Relaxed structures from a DFT study of atomic F adsorbed on Ir(211) precovered with 14.6 F per nm²

They can include metastable forms and reference structures, such as a clean host or a free molecule. Learned potentials proposed many of the starting structures, and made any amorphous part.

A slab (F17Ir72), relaxed in rev-vdW-DF2 with the first 36 atoms held:
89
Lattice="10.5678 0 0 -2.1136 10.3543 0 0 0 22.5" pbc="T T F"
Ir 9.511 0.863 6
Ir 7.397 2.589 6
Ir 5.284 4.314 6
Ir 3.17 6.04 6
Ir 1.057 7.766 6
Ir -1.057 9.492 6
Ir 3.523 0 6.788
Ir 1.409 1.726 6.788
Ir -0.705 3.451 6.788
Ir 7.75 5.177 6.788
Ir 5.636 6.903 6.788
Ir 3.523 8.629 6.788
Ir 5.988 0.863 7.575
Ir 3.875 2.589 7.575
Ir 1.761 4.314 7.575
Ir -0.352 6.04 7.575
Ir 8.102 7.766 7.575
Ir 5.988 9.492 7.575
Ir 0 0 8.363
Ir 8.454 1.726 8.363
Ir 6.341 3.451 8.363
Ir 4.227 5.177 8.363
Ir 2.114 6.903 8.363
Ir 0 8.629 8.363
Ir 2.466 0.863 9.151
Ir 0.352 2.589 9.151
Ir 8.806 4.314 9.151
Ir 6.693 6.04 9.151
Ir 4.579 7.766 9.151
Ir 2.466 9.492 9.151
Ir 7.045 0 9.938
Ir 4.932 1.726 9.938
Ir 2.818 3.451 9.938
Ir 0.705 5.177 9.938
Ir -1.409 6.903 9.938
Ir 7.045 8.629 9.938
Ir 9.49 0.858 10.704
Ir 7.378 2.57 10.728
Ir 5.267 4.295 10.727
Ir 3.156 6.019 10.727
Ir 1.044 7.742 10.728
Ir -1.056 9.47 10.704
Ir 1.387 1.697 11.504
Ir 9.854 3.435 11.506
Ir 7.745 5.167 11.498
Ir 5.625 6.887 11.506
Ir 3.515 8.621 11.499
Ir 1.397 10.341 11.506
Ir 5.981 0.878 12.342
Ir 3.86 2.58 12.338
Ir 1.757 4.297 12.339
Ir -0.335 6.034 12.341
Ir 8.101 7.77 12.319
Ir 5.994 9.49 12.319
Ir 8.491 1.76 13.039
Ir 6.377 3.513 13.049
Ir 4.26 5.216 13.042
Ir 2.169 6.949 13.049
Ir 0.028 8.67 13.039
Ir 8.435 10.329 13.02
Ir 2.436 0.859 13.805
Ir 0.356 2.557 13.805
Ir 8.828 4.333 13.799
Ir 6.722 6.068 13.791
Ir 4.604 7.798 13.791
Ir 2.483 9.514 13.799
Ir 4.816 1.627 14.619
Ir 2.723 3.331 14.612
Ir 0.633 5.042 14.62
Ir 9.091 6.838 14.597
Ir 7.083 8.674 14.591
Ir 4.885 10.273 14.597
F 8.204 1.509 15.096
F 6.091 3.192 15.089
F 4.002 4.9 15.088
F 1.91 6.606 15.089
F -0.16 8.338 15.096
F 2.022 0.403 15.624
F -0.007 2.059 15.624
F 8.464 3.922 15.634
F 6.388 5.71 15.644
F 4.319 7.399 15.644
F 2.152 9.075 15.634
F 5.89 0.715 16.182
F 3.735 2.418 16.222
F 1.622 4.143 16.222
F -0.476 5.913 16.183
F 8.072 7.826 16.185
F 6.052 9.473 16.185

A slab (F17Ir72), relaxed in rev-vdW-DF2 with the first 36 atoms held:
89
Lattice="10.5678 0 0 -2.1136 10.3543 0 0 0 22.5" pbc="T T F"
Ir 9.511 0.863 6
Ir 7.397 2.589 6
Ir 5.284 4.314 6
Ir 3.17 6.04 6
Ir 1.057 7.766 6
Ir -1.057 9.492 6
Ir 3.523 0 6.788
Ir 1.409 1.726 6.788
Ir -0.705 3.451 6.788
Ir 7.75 5.177 6.788
Ir 5.636 6.903 6.788
Ir 3.523 8.629 6.788
Ir 5.988 0.863 7.575
Ir 3.875 2.589 7.575
Ir 1.761 4.314 7.575
Ir -0.352 6.04 7.575
Ir 8.102 7.766 7.575
Ir 5.988 9.492 7.575
Ir 0 0 8.363
Ir 8.454 1.726 8.363
Ir 6.341 3.451 8.363
Ir 4.227 5.177 8.363
Ir 2.114 6.903 8.363
Ir 0 8.629 8.363
Ir 2.466 0.863 9.151
Ir 0.352 2.589 9.151
Ir 8.806 4.314 9.151
Ir 6.693 6.04 9.151
Ir 4.579 7.766 9.151
Ir 2.466 9.492 9.151
Ir 7.045 0 9.938
Ir 4.932 1.726 9.938
Ir 2.818 3.451 9.938
Ir 0.705 5.177 9.938
Ir -1.409 6.903 9.938
Ir 7.045 8.629 9.938
Ir 9.496 0.845 10.72
Ir 7.376 2.57 10.727
Ir 5.269 4.294 10.73
Ir 3.148 6.013 10.729
Ir 1.04 7.747 10.73
Ir -1.071 9.467 10.727
Ir 1.41 1.7 11.469
Ir 9.838 3.448 11.469
Ir 7.734 5.167 11.505
Ir 5.625 6.894 11.501
Ir 3.516 8.616 11.501
Ir 1.403 10.337 11.505
Ir 5.983 0.86 12.332
Ir 3.868 2.593 12.343
Ir 1.775 4.332 12.324
Ir -0.346 6.035 12.345
Ir 8.1 7.76 12.331
Ir 5.989 9.493 12.33
Ir 0.031 0.046 13.042
Ir 8.494 1.766 13.042
Ir 6.376 3.489 13.044
Ir 4.268 5.224 13.042
Ir 2.152 6.953 13.042
Ir 0.029 8.67 13.044
Ir 0.357 2.595 13.736
Ir 2.465 0.881 13.798
Ir 8.825 4.317 13.798
Ir 6.706 6.062 13.804
Ir 4.6 7.791 13.799
Ir 2.485 9.509 13.804
Ir 4.847 1.626 14.609
Ir 2.683 3.33 14.61
Ir 0.615 5.019 14.61
Ir 9.075 6.802 14.609
Ir 6.981 8.55 14.608
Ir 4.868 10.274 14.608
F 8.308 1.452 15.114
F 6.119 3.183 15.093
F 3.968 4.895 15.077
F 1.889 6.593 15.077
F -0.22 8.358 15.093
F 8.216 10.156 15.114
F 2.095 0.47 15.643
F 8.496 3.873 15.643
F 6.348 5.632 15.636
F 4.243 7.354 15.629
F 2.135 9.072 15.636
F 5.893 0.742 16.202
F 3.754 2.451 16.192
F 1.581 4.092 16.245
F -0.462 5.896 16.188
F 8 7.647 16.204
F 5.876 9.353 16.204

A slab (F17Ir72), relaxed in rev-vdW-DF2 with the first 36 atoms held:
89
Lattice="10.5678 0 0 -2.1136 10.3543 0 0 0 22.5" pbc="T T F"
Ir 9.511 0.863 6
Ir 7.397 2.589 6
Ir 5.284 4.314 6
Ir 3.17 6.04 6
Ir 1.057 7.766 6
Ir -1.057 9.492 6
Ir 3.523 0 6.788
Ir 1.409 1.726 6.788
Ir -0.705 3.451 6.788
Ir 7.75 5.177 6.788
Ir 5.636 6.903 6.788
Ir 3.523 8.629 6.788
Ir 5.988 0.863 7.575
Ir 3.875 2.589 7.575
Ir 1.761 4.314 7.575
Ir -0.352 6.04 7.575
Ir 8.102 7.766 7.575
Ir 5.988 9.492 7.575
Ir 0 0 8.363
Ir 8.454 1.726 8.363
Ir 6.341 3.451 8.363
Ir 4.227 5.177 8.363
Ir 2.114 6.903 8.363
Ir 0 8.629 8.363
Ir 2.466 0.863 9.151
Ir 0.352 2.589 9.151
Ir 8.806 4.314 9.151
Ir 6.693 6.04 9.151
Ir 4.579 7.766 9.151
Ir 2.466 9.492 9.151
Ir 7.045 0 9.938
Ir 4.932 1.726 9.938
Ir 2.818 3.451 9.938
Ir 0.705 5.177 9.938
Ir -1.409 6.903 9.938
Ir 7.045 8.629 9.938
Ir 9.491 0.845 10.728
Ir 7.381 2.57 10.727
Ir 5.269 4.293 10.727
Ir 3.157 6.016 10.728
Ir 1.057 7.744 10.704
Ir -1.077 9.487 10.704
Ir 1.399 1.71 11.506
Ir 9.859 3.442 11.498
Ir 7.738 5.162 11.506
Ir 5.629 6.895 11.499
Ir 3.51 8.615 11.506
Ir 1.387 10.326 11.504
Ir 5.974 0.854 12.339
Ir 3.87 2.571 12.339
Ir 1.779 4.309 12.341
Ir -0.354 6.044 12.319
Ir 8.108 7.764 12.319
Ir 5.981 9.506 12.342
Ir 0.037 0.034 13.039
Ir 8.49 1.788 13.049
Ir 6.374 3.49 13.042
Ir 4.282 5.224 13.049
Ir 2.141 6.945 13.039
Ir -0.02 8.603 13.02
Ir 2.47 0.832 13.805
Ir 0.373 2.608 13.799
Ir 8.836 4.343 13.792
Ir 6.717 6.073 13.791
Ir 4.596 7.789 13.799
Ir 2.436 9.487 13.805
Ir 4.836 1.606 14.612
Ir 2.747 3.317 14.62
Ir 0.637 5.113 14.597
Ir -1.371 6.948 14.591
Ir 6.998 8.547 14.597
Ir 4.816 10.256 14.619
F 8.205 1.467 15.089
F 6.115 3.174 15.088
F 4.024 4.881 15.089
F 1.954 6.613 15.096
F 8.204 10.138 15.096
F 2.107 0.334 15.625
F 0.009 2.197 15.634
F 8.501 3.985 15.644
F 6.433 5.673 15.644
F 4.266 7.35 15.634
F 2.022 9.032 15.625
F 5.849 0.692 16.222
F 3.736 2.417 16.222
F 1.637 4.188 16.183
F -0.382 6.101 16.185
F 8.166 7.748 16.185
F 5.89 9.344 16.182

A slab (F17Ir72), relaxed in rev-vdW-DF2 with the first 36 atoms held:
89
Lattice="10.5678 0 0 -2.1136 10.3543 0 0 0 22.5" pbc="T T F"
Ir 9.511 0.863 6
Ir 7.397 2.589 6
Ir 5.284 4.314 6
Ir 3.17 6.04 6
Ir 1.057 7.766 6
Ir -1.057 9.492 6
Ir 3.523 0 6.788
Ir 1.409 1.726 6.788
Ir -0.705 3.451 6.788
Ir 7.75 5.177 6.788
Ir 5.636 6.903 6.788
Ir 3.523 8.629 6.788
Ir 5.988 0.863 7.575
Ir 3.875 2.589 7.575
Ir 1.761 4.314 7.575
Ir -0.352 6.04 7.575
Ir 8.102 7.766 7.575
Ir 5.988 9.492 7.575
Ir 0 0 8.363
Ir 8.454 1.726 8.363
Ir 6.341 3.451 8.363
Ir 4.227 5.177 8.363
Ir 2.114 6.903 8.363
Ir 0 8.629 8.363
Ir 2.466 0.863 9.151
Ir 0.352 2.589 9.151
Ir 8.806 4.314 9.151
Ir 6.693 6.04 9.151
Ir 4.579 7.766 9.151
Ir 2.466 9.492 9.151
Ir 7.045 0 9.938
Ir 4.932 1.726 9.938
Ir 2.818 3.451 9.938
Ir 0.705 5.177 9.938
Ir -1.409 6.903 9.938
Ir 7.045 8.629 9.938
Ir 9.501 0.846 10.722
Ir 7.381 2.571 10.729
Ir 5.267 4.295 10.726
Ir 3.155 6.021 10.729
Ir 1.042 7.753 10.722
Ir -1.072 9.474 10.723
Ir 1.391 1.707 11.507
Ir 9.852 3.43 11.503
Ir 7.737 5.163 11.5
Ir 5.624 6.889 11.5
Ir 3.503 8.614 11.503
Ir 1.394 10.334 11.507
Ir 5.981 0.871 12.346
Ir 3.869 2.583 12.325
Ir 1.769 4.31 12.346
Ir -0.342 6.015 12.277
Ir 8.096 7.759 12.306
Ir 5.96 9.498 12.277
Ir 8.487 1.763 13.042
Ir 6.371 3.496 13.039
Ir 4.264 5.217 13.039
Ir 2.142 6.944 13.042
Ir 0.025 0.029 13.052
Ir 0.022 8.659 13.052
Ir 2.473 0.873 13.802
Ir 0.365 2.609 13.805
Ir 8.817 4.348 13.797
Ir 6.724 6.079 13.811
Ir 4.609 7.784 13.797
Ir 2.481 9.509 13.805
Ir 4.829 1.644 14.616
Ir 2.757 3.336 14.616
Ir 0.593 5.103 14.608
Ir 9.078 6.842 14.563
Ir 7 8.538 14.563
Ir 4.88 10.232 14.608
F 8.245 1.441 15.095
F 6.117 3.196 15.09
F 4.02 4.908 15.09
F 1.875 6.642 15.095
F -0.272 8.37 15.14
F 8.254 10.037 15.14
F 2.13 0.453 15.641
F 0.017 2.175 15.637
F 8.465 3.905 15.628
F 4.245 7.351 15.628
F 2.126 9.082 15.637
F 6.416 5.703 15.676
F 5.893 0.731 16.178
F 3.762 2.453 16.234
F 1.648 4.197 16.178
F -0.585 5.96 16.197
F 5.955 9.249 16.197

A slab (F17Ir72), relaxed in rev-vdW-DF2 with the first 36 atoms held:
89
Lattice="10.5678 0 0 -2.1136 10.3543 0 0 0 22.5" pbc="T T F"
Ir 9.511 0.863 6
Ir 7.397 2.589 6
Ir 5.284 4.314 6
Ir 3.17 6.04 6
Ir 1.057 7.766 6
Ir -1.057 9.492 6
Ir 3.523 0 6.788
Ir 1.409 1.726 6.788
Ir -0.705 3.451 6.788
Ir 7.75 5.177 6.788
Ir 5.636 6.903 6.788
Ir 3.523 8.629 6.788
Ir 5.988 0.863 7.575
Ir 3.875 2.589 7.575
Ir 1.761 4.314 7.575
Ir -0.352 6.04 7.575
Ir 8.102 7.766 7.575
Ir 5.988 9.492 7.575
Ir 0 0 8.363
Ir 8.454 1.726 8.363
Ir 6.341 3.451 8.363
Ir 4.227 5.177 8.363
Ir 2.114 6.903 8.363
Ir 0 8.629 8.363
Ir 2.466 0.863 9.151
Ir 0.352 2.589 9.151
Ir 8.806 4.314 9.151
Ir 6.693 6.04 9.151
Ir 4.579 7.766 9.151
Ir 2.466 9.492 9.151
Ir 7.045 0 9.938
Ir 4.932 1.726 9.938
Ir 2.818 3.451 9.938
Ir 0.705 5.177 9.938
Ir -1.409 6.903 9.938
Ir 7.045 8.629 9.938
Ir 9.501 0.846 10.722
Ir 7.381 2.571 10.729
Ir 5.267 4.295 10.726
Ir 3.155 6.021 10.729
Ir 1.042 7.753 10.722
Ir -1.072 9.474 10.723
Ir 1.391 1.707 11.507
Ir 9.852 3.43 11.503
Ir 7.737 5.163 11.5
Ir 5.624 6.889 11.5
Ir 3.503 8.614 11.503
Ir 1.394 10.334 11.507
Ir 5.981 0.871 12.346
Ir 3.869 2.583 12.325
Ir 1.769 4.31 12.346
Ir -0.342 6.015 12.277
Ir 8.096 7.759 12.306
Ir 5.96 9.498 12.277
Ir 8.487 1.763 13.042
Ir 6.371 3.496 13.039
Ir 4.264 5.217 13.039
Ir 2.142 6.944 13.042
Ir 0.024 0.028 13.052
Ir 0.022 8.659 13.052
Ir 2.473 0.873 13.802
Ir 0.365 2.609 13.805
Ir 8.817 4.348 13.797
Ir 6.723 6.079 13.811
Ir 4.609 7.784 13.797
Ir 2.481 9.509 13.805
Ir 4.829 1.644 14.616
Ir 2.757 3.336 14.616
Ir 0.593 5.103 14.608
Ir 9.078 6.842 14.563
Ir 7 8.538 14.563
Ir 4.88 10.232 14.608
F 8.245 1.441 15.095
F 6.117 3.196 15.09
F 4.02 4.908 15.09
F 1.875 6.642 15.095
F -0.272 8.37 15.14
F 8.254 10.037 15.14
F 2.13 0.453 15.641
F 0.017 2.175 15.637
F 8.465 3.905 15.628
F 4.245 7.351 15.628
F 2.126 9.082 15.637
F 6.416 5.703 15.676
F 5.893 0.731 16.178
F 3.762 2.453 16.234
F 1.648 4.197 16.178
F -0.585 5.96 16.197
F 5.955 9.249 16.197

A slab (F16Ir72), relaxed in rev-vdW-DF2 with the first 36 atoms held:
88
Lattice="10.5678 0 0 -2.1136 10.3543 0 0 0 22.5" pbc="T T F"
Ir 9.511 0.863 6
Ir 7.397 2.589 6
Ir 5.284 4.314 6
Ir 3.17 6.04 6
Ir 1.057 7.766 6
Ir -1.057 9.492 6
Ir 3.523 0 6.788
Ir 1.409 1.726 6.788
Ir -0.705 3.451 6.788
Ir 7.75 5.177 6.788
Ir 5.636 6.903 6.788
Ir 3.523 8.629 6.788
Ir 5.988 0.863 7.575
Ir 3.875 2.589 7.575
Ir 1.761 4.314 7.575
Ir -0.352 6.04 7.575
Ir 8.102 7.766 7.575
Ir 5.988 9.492 7.575
Ir 0 0 8.363
Ir 8.454 1.726 8.363
Ir 6.341 3.451 8.363
Ir 4.227 5.177 8.363
Ir 2.114 6.903 8.363
Ir 0 8.629 8.363
Ir 2.466 0.863 9.151
Ir 0.352 2.589 9.151
Ir 8.806 4.314 9.151
Ir 6.693 6.04 9.151
Ir 4.579 7.766 9.151
Ir 2.466 9.492 9.151
Ir 7.045 0 9.938
Ir 4.932 1.726 9.938
Ir 2.818 3.451 9.938
Ir 0.705 5.177 9.938
Ir -1.409 6.903 9.938
Ir 7.045 8.629 9.938
Ir 9.492 0.837 10.728
Ir 7.38 2.571 10.722
Ir 5.264 4.294 10.728
Ir 3.156 6.014 10.735
Ir 1.05 7.738 10.704
Ir -1.08 9.486 10.707
Ir 1.403 1.707 11.509
Ir -0.697 3.43 11.463
Ir 7.725 5.173 11.473
Ir 5.622 6.9 11.503
Ir 3.511 8.617 11.506
Ir 1.39 10.326 11.504
Ir 5.978 0.858 12.338
Ir 3.869 2.571 12.337
Ir -0.336 6.061 12.309
Ir 8.114 7.763 12.327
Ir 5.979 9.499 12.342
Ir 1.774 4.315 12.354
Ir 0.033 0.038 13.042
Ir 8.488 1.796 13.05
Ir 6.384 3.491 13.046
Ir 2.147 6.951 13.046
Ir -0.017 8.612 13.024
Ir 4.285 5.221 13.057
Ir 8.827 4.333 13.735
Ir 2.473 0.832 13.806
Ir 0.357 2.613 13.799
Ir 6.729 6.058 13.791
Ir 4.595 7.791 13.805
Ir 2.443 9.494 13.805
Ir 4.846 1.621 14.611
Ir 2.748 3.312 14.62
Ir 0.577 5.092 14.601
Ir -1.385 6.885 14.584
Ir 6.996 8.54 14.599
Ir 4.826 10.271 14.621
F 8.191 1.519 15.108
F 6.168 3.174 15.108
F 4.029 4.879 15.096
F 1.889 6.614 15.094
F 8.195 10.146 15.094
F 2.108 0.34 15.627
F -0.03 2.227 15.647
F 4.256 7.345 15.638
F 2.03 9.038 15.625
F 6.517 5.624 15.661
F 5.849 0.692 16.224
F 3.747 2.424 16.225
F 1.636 4.19 16.166
F -0.495 5.971 16.225
F 8.192 7.772 16.169
F 5.896 9.353 16.183
